Relaxed crystal structures

CdZnSi2As4 (I-4), relaxed in r2SCAN:
{"group": "I-4", "cell": {"a": 5.752, "c": 10.966}, "sites": [["Cd", "2a", 0, 0, 0], ["Zn", "2c", 0, 0.5, 0.25], ["Si", "2b", 0, 0, 0.5], ["Si", "2d", 0, 0.5, 0.75], ["As", "8g", 0.2233, 0.2392, 0.63]]}

CdZnSi2Sb4 (I-4), relaxed in r2SCAN:
{"group": "I-4", "cell": {"a": 6.2, "c": 12.023}, "sites": [["Cd", "2a", 0, 0, 0], ["Zn", "2c", 0, 0.5, 0.25], ["Si", "2b", 0, 0, 0.5], ["Si", "2d", 0, 0.5, 0.75], ["Sb", "8g", 0.233, 0.2402, 0.6292]]}

CdZnGe2As4 (I-4), relaxed in r2SCAN:
{"group": "I-4", "cell": {"a": 5.818, "c": 11.292}, "sites": [["Cd", "2a", 0, 0, 0], ["Zn", "2c", 0, 0.5, 0.25], ["Ge", "2b", 0, 0, 0.5], ["Ge", "2d", 0, 0.5, 0.75], ["As", "8g", 0.2355, 0.2387, 0.6298]]}

HgZnSi2As4 (I-4), relaxed in r2SCAN:
{"group": "I-4", "cell": {"a": 5.746, "c": 10.999}, "sites": [["Hg", "2a", 0, 0, 0], ["Zn", "2c", 0, 0.5, 0.25], ["Si", "2b", 0, 0, 0.5], ["Si", "2d", 0, 0.5, 0.75], ["As", "8g", 0.2236, 0.2383, 0.6303]]}
